Relaxed surfaces of HfBaAl2O6 (P-1)

Miller indices refer to the conventional cell with roughly a = 5.7 Å, b = 5.7 Å, c = 10.2 Å, alpha = 84.5°, beta = 85.5°, gamma = 120.0°. A slab's termination, or an adsorbate's site, needn't be the most stable one. Unless it was free, the lattice is the bulk crystal's, which may come from another functional.

A (001) slab (4 Al, 2 Ba, 2 Hf and 12 O atoms), relaxed in r2SCAN:
20
Lattice="5.6592 0 0 2.8254 4.9071 0 0 0 23.6227" pbc="T T F"
Ba 4.66 1.593 8.041
O 3.282 3.997 8.253
O 6.112 4.096 8.254
O 1.736 1.593 8.443
Al 7.5 3.263 8.935
Al 4.669 4.83 8.935
O 4.108 1.59 10.568
O 7.58 3.547 10.666
O 4.749 4.541 10.665
Hf 3.641 0.025 11.812
Hf 3.637 3.155 11.81
O 5.354 3.546 12.957
O 8.183 4.54 12.957
O 3.17 1.59 13.055
Al 5.435 3.257 14.688
Al 8.263 4.824 14.688
O 5.542 1.588 15.18
O 3.992 3.991 15.368
O 6.822 4.09 15.369
Ba 2.618 1.587 15.581

A (001) slab with F added as an adsorbate (4 Al, 2 Ba, 1 F, 2 Hf and 12 O atoms, net moment 1 μB), relaxed in r2SCAN with the first 11 atoms held:
21
Lattice="5.6592 0 0 2.8254 4.9071 0 0 0 23.6227" pbc="T T F"
Ba 4.66 1.593 6.791
O 3.282 3.997 7.003
O 6.112 4.096 7.004
O 1.736 1.593 7.193
Al 7.5 3.263 7.685
Al 4.669 4.83 7.685
O 4.108 1.59 9.318
O 7.58 3.547 9.416
O 4.749 4.541 9.415
Hf 3.641 0.025 10.562
Hf 3.637 3.155 10.56
O 5.355 3.566 11.706
O 8.185 4.521 11.706
O 3.203 1.59 11.817
Al 5.464 3.337 13.427
Al 8.293 4.747 13.427
O 5.684 1.589 13.638
O 4.008 3.958 14.144
O 6.837 4.127 14.145
Ba 2.708 1.59 14.672
F 5.295 1.593 15.679

A (001) slab with F added as an adsorbate (4 Al, 2 Ba, 1 F, 2 Hf and 12 O atoms, net moment 1 μB), relaxed in r2SCAN with the first 11 atoms held:
21
Lattice="5.6592 0 0 2.8254 4.9071 0 0 0 23.6227" pbc="T T F"
Ba 4.66 1.593 6.791
O 3.282 3.997 7.003
O 6.112 4.096 7.004
O 1.736 1.593 7.193
Al 7.5 3.263 7.685
Al 4.669 4.83 7.685
O 4.108 1.59 9.318
O 7.58 3.547 9.416
O 4.749 4.541 9.415
Hf 3.641 0.025 10.562
Hf 3.637 3.155 10.56
O 8.177 4.53 11.649
O 3.241 1.605 11.797
O 5.281 3.702 11.834
O 5.913 1.982 13.187
Al 5.483 0.26 13.257
Al 5.485 3.638 13.735
O 3.975 4.447 14.114
O 6.854 4.686 14.088
Ba 2.643 1.999 14.528
F 5.481 2.746 15.355

A (001) slab with F added as an adsorbate (4 Al, 2 Ba, 1 F, 2 Hf and 12 O atoms, net moment 1 μB), relaxed in r2SCAN with the first 11 atoms held:
21
Lattice="5.6592 0 0 2.8254 4.9071 0 0 0 23.6227" pbc="T T F"
Ba 4.66 1.593 6.791
O 3.282 3.997 7.003
O 6.112 4.096 7.004
O 1.736 1.593 7.193
Al 7.5 3.263 7.685
Al 4.669 4.83 7.685
O 4.108 1.59 9.318
O 7.58 3.547 9.416
O 4.749 4.541 9.415
Hf 3.641 0.025 10.562
Hf 3.637 3.155 10.56
O 5.353 3.57 11.708
O 8.182 4.516 11.708
O 3.21 1.59 11.818
Al 5.461 3.34 13.428
Al 8.291 4.747 13.428
O 5.698 1.591 13.625
O 3.992 3.928 14.147
O 6.821 4.16 14.148
Ba 2.646 1.59 14.678
F 5.806 1.587 15.699

A (001) slab with F added as an adsorbate (4 Al, 2 Ba, 1 F, 2 Hf and 12 O atoms, net moment 1 μB), relaxed in HSE06+D4 with the first 11 atoms held:
21
Lattice="5.6592 0 0 2.8254 4.9071 0 0 0 23.6227" pbc="T T F"
Ba 4.66 1.593 6.791
O 3.282 3.997 7.003
O 6.112 4.096 7.004
O 1.736 1.593 7.193
Al 7.5 3.263 7.685
Al 4.669 4.83 7.685
O 4.108 1.59 9.318
O 7.58 3.547 9.416
O 4.749 4.541 9.415
Hf 3.641 0.025 10.562
Hf 3.637 3.155 10.56
O 8.179 4.536 11.637
O 3.243 1.608 11.79
O 5.285 3.69 11.828
O 5.921 2.039 13.129
Al 5.482 0.31 13.221
Al 5.481 3.688 13.726
O 3.992 4.543 14.073
O 6.86 4.727 14.058
Ba 2.651 2.031 14.46
F 5.417 2.794 15.316
